Relaxed crystal structures

AgC4N3 (Ima2), relaxed in r2SCAN+D4:
{"group": "Ima2", "cell": {"a": 7.855, "b": 9.635, "c": 6.362}, "sites": [["Ag", "4b", 0.25, 0.1393, 0], ["C", "4b", 0.25, 0.5523, 0.0753], ["C", "4b", 0.25, 0.6243, 0.8851], ["C", "8c", 0.0953, 0.6591, 0.7915], ["N", "4b", 0.25, 0.0059, 0.7347], ["N", "8c", 0.0356, 0.1883, 0.2188]]}

Ag2CO3 (P21/m), relaxed in r2SCAN+D4:
{"group": "P2_1/m", "cell": {"a": 4.875, "b": 9.606, "c": 3.132, "beta": 92.43}, "sites": [["Ag", "4f", 0.1999, 0.0725, 0.235], ["C", "2e", 0.716, 0.25, 0.7845], ["O", "2e", 0.9636, 0.25, 0.9523], ["O", "4f", 0.5939, 0.1344, 0.7007]]}

AgH3F4 (R-3), relaxed in r2SCAN+D4:
{"group": "R-3", "cell": {"a": 7.086, "c": 10.72}, "sites": [["Ag", "6c", 0, 0, 0.3625], ["F", "18f", 0.3269, -0.0061, 0.0814], ["F", "6c", 0, 0, 0.1272], ["H", "18f", 0.1898, -0.0075, 0.101]]}

AgH3F4 (C2/m), relaxed in r2SCAN+D4:
{"group": "C2/m", "cell": {"a": 6.809, "b": 11.559, "c": 5.525, "beta": 115.9}, "sites": [["Ag", "4g", 0, 0.3347, 0], ["F", "4i", 0.1143, 0, 0.3201], ["F", "4i", 0.416, 0, 0.2159], ["F", "8j", 0.9012, 0.1705, 0.2061], ["H", "4i", 0.2912, 0, 0.2648], ["H", "8j", -0.0083, 0.0989, 0.2572]]}

AgH2F3 (Immm), relaxed in r2SCAN+D4:
{"group": "Immm", "cell": {"a": 3.935, "b": 7.65, "c": 4.901}, "sites": [["Ag", "2a", 0, 0, 0], ["F", "2c", 0.5, 0.5, 0], ["F", "4h", 0, 0.6931, 0.5], ["H", "4h", 0, 0.8237, 0.5]]}

AgHF2 (P4/mmm), relaxed in r2SCAN+D4:
{"group": "P4/mmm", "cell": {"a": 3.05, "c": 5.006}, "sites": [["Ag", "1a", 0, 0, 0], ["H", "1d", 0.5, 0.5, 0.5], ["F", "2h", 0.5, 0.5, 0.2734]]}

AgHCO3 (P-1), relaxed in r2SCAN+D4:
{"group": "P-1", "cell": {"a": 3.18, "b": 4.874, "c": 8.375, "alpha": 78.16, "beta": 89.87, "gamma": 85.07}, "sites": [["Ag", "2i", 1.2521, 0.2207, 0.8994], ["O", "2i", 0.225, 0.3521, 0.1405], ["O", "2i", 0.5346, 0.9688, 0.3079], ["C", "2i", 0.3347, 0.2109, 0.2808], ["O", "2i", 0.2284, 0.3335, 0.403], ["H", "2i", 0.3321, 0.2163, 0.5099]]}

AgNO3·H2O (C2), relaxed in r2SCAN+D4:
{"group": "C2", "cell": {"a": 9.165, "b": 5.113, "c": 7.604, "beta": 97.69}, "sites": [["Ag", "4c", 0.8017, 0, 0.154], ["N", "4c", 0.4707, 0.005, 0.1884], ["O", "4c", 0.3325, -0.0265, 0.1611], ["O", "4c", 0.5223, 0.2321, 0.2024], ["O", "4c", 0.5541, 0.8113, 0.1981], ["O", "4c", 0.8148, 0.0283, 0.4865], ["H", "4c", 0.7732, 0.202, 0.5012], ["H", "4c", 0.8922, 1.012, 0.5856]]}

AgNO3·H2O (P1), relaxed in r2SCAN+D4:
{"group": "P1", "cell": {"a": 5.382, "b": 5.086, "c": 7.661, "alpha": 80.58, "beta": 101.91, "gamma": 120.7}, "sites": [["Ag", "1a", 0.6, 0.7744, 0.154], ["N", "1a", 0.9442, 0.4621, 0.187], ["O", "1a", 0.6725, 0.2831, 0.1662], ["O", "1a", 0.0415, 0.7421, 0.1975], ["O", "1a", 0.1146, 0.3603, 0.1945], ["O", "1a", 0.6396, 0.7525, 0.4928], ["H", "1a", 0.5558, 0.8792, 0.5039], ["H", "1a", 0.7815, 0.7845, 0.5993], ["Ag", "1a", 0.3905, 0.0304, 0.8402], ["N", "1a", 0.0424, 0.3521, 0.8239], ["O", "1a", 0.3118, 0.4514, 0.8366], ["O", "1a", 0.9508, 0.538, 0.8138], ["O", "1a", 0.8662, 0.0706, 0.8238], ["O", "1a", 0.3771, 0.1107, 0.5108], ["H", "1a", 0.4563, 0.3329, 0.4934], ["H", "1a", 0.2223, 0.0285, 0.4114]]}

AgNO3·H2O (C2), relaxed in r2SCAN:
{"group": "C2", "cell": {"a": 9.751, "b": 4.978, "c": 7.408, "beta": 82.41}, "sites": [["Ag", "4c", 0.8858, 0, 0.1488], ["N", "4c", 0.5683, 0.0085, 0.1798], ["O", "4c", 0.441, 0.9627, 0.1923], ["O", "4c", 0.6102, 0.2483, 0.175], ["O", "4c", 0.6532, 0.8192, 0.1695], ["O", "4c", 0.8177, 0.0015, 0.4901], ["H", "4c", 0.7736, 0.1782, 0.5071], ["H", "4c", 0.8643, -0.0228, 0.5965]]}

AgNO3·H2O (C2), relaxed in r2SCAN+D4:
{"group": "C2", "cell": {"a": 9.72, "b": 4.956, "c": 7.253, "beta": 82.53}, "sites": [["Ag", "4c", 0.8832, 0, 0.1441], ["N", "4c", 0.5668, 0.0062, 0.1821], ["O", "4c", 0.4386, 0.9676, 0.1965], ["O", "4c", 0.6128, 0.2443, 0.1771], ["O", "4c", 0.6493, 0.8113, 0.1695], ["O", "4c", 0.8179, 0.0033, 0.4877], ["H", "4c", 0.7739, 0.1809, 0.5067], ["H", "4c", 0.8657, -0.0228, 0.5953]]}

AgNO3·H2O (C2), relaxed in r2SCAN+rVV10:
{"group": "C2", "cell": {"a": 9.666, "b": 4.943, "c": 7.164, "beta": 82.54}, "sites": [["Ag", "4c", 0.8803, 0, 0.1385], ["N", "4c", 0.5646, 0.0041, 0.1838], ["O", "4c", 0.4352, 0.9726, 0.198], ["O", "4c", 0.6147, 0.2398, 0.1792], ["O", "4c", 0.6447, 0.8039, 0.1704], ["O", "4c", 0.8189, 0.0053, 0.4846], ["H", "4c", 0.7744, 0.1832, 0.5052], ["H", "4c", 0.8683, -0.0213, 0.5926]]}

AgNO3·H2O (C2), relaxed in r2SCAN:
{"group": "C2", "cell": {"a": 9.42, "b": 4.992, "c": 9.928, "beta": 56.22}, "sites": [["Ag", "4c", 0.8239, 0, 0.1518], ["N", "4c", 0.4957, 0.0104, 0.1653], ["O", "4c", 0.3624, 0.9595, 0.1701], ["O", "4c", 0.548, 0.2464, 0.1468], ["O", "4c", 0.575, 0.8241, 0.1815], ["O", "4c", 0.693, -0.0966, 0.4705], ["H", "4c", 0.7274, 0.0734, 0.4933], ["H", "4c", 0.5752, 0.8804, 0.5594]]}

AgNO3·H2O (C2), relaxed in r2SCAN:
{"group": "C2", "cell": {"a": 9.51, "b": 4.982, "c": 9.682, "beta": 126.46}, "sites": [["Ag", "4c", 0.1485, 0, 0.1758], ["N", "4c", 0.8311, 0.0115, 0.1808], ["O", "4c", 0.6958, 0.9615, 0.1702], ["O", "4c", 0.8805, 0.2503, 0.1962], ["O", "4c", 0.9158, 0.8248, 0.1747], ["O", "4c", 0.3144, 0.0106, 0.4965], ["H", "4c", 0.2824, 0.1893, 0.5116], ["H", "4c", 0.4324, 0.9801, 0.598]]}

AgNO3·H2O (C2), relaxed in r2SCAN+D4:
{"group": "C2", "cell": {"a": 9.427, "b": 4.967, "c": 9.541, "beta": 126.34}, "sites": [["Ag", "4c", 0.1503, 0, 0.1754], ["N", "4c", 0.8323, 0.0101, 0.1809], ["O", "4c", 0.6956, 0.9647, 0.1706], ["O", "4c", 0.8851, 0.2476, 0.1972], ["O", "4c", 0.9149, 0.8196, 0.1733], ["O", "4c", 0.3146, 0.0184, 0.4967], ["H", "4c", 0.282, 0.198, 0.5112], ["H", "4c", 0.4333, 0.9881, 0.5997]]}
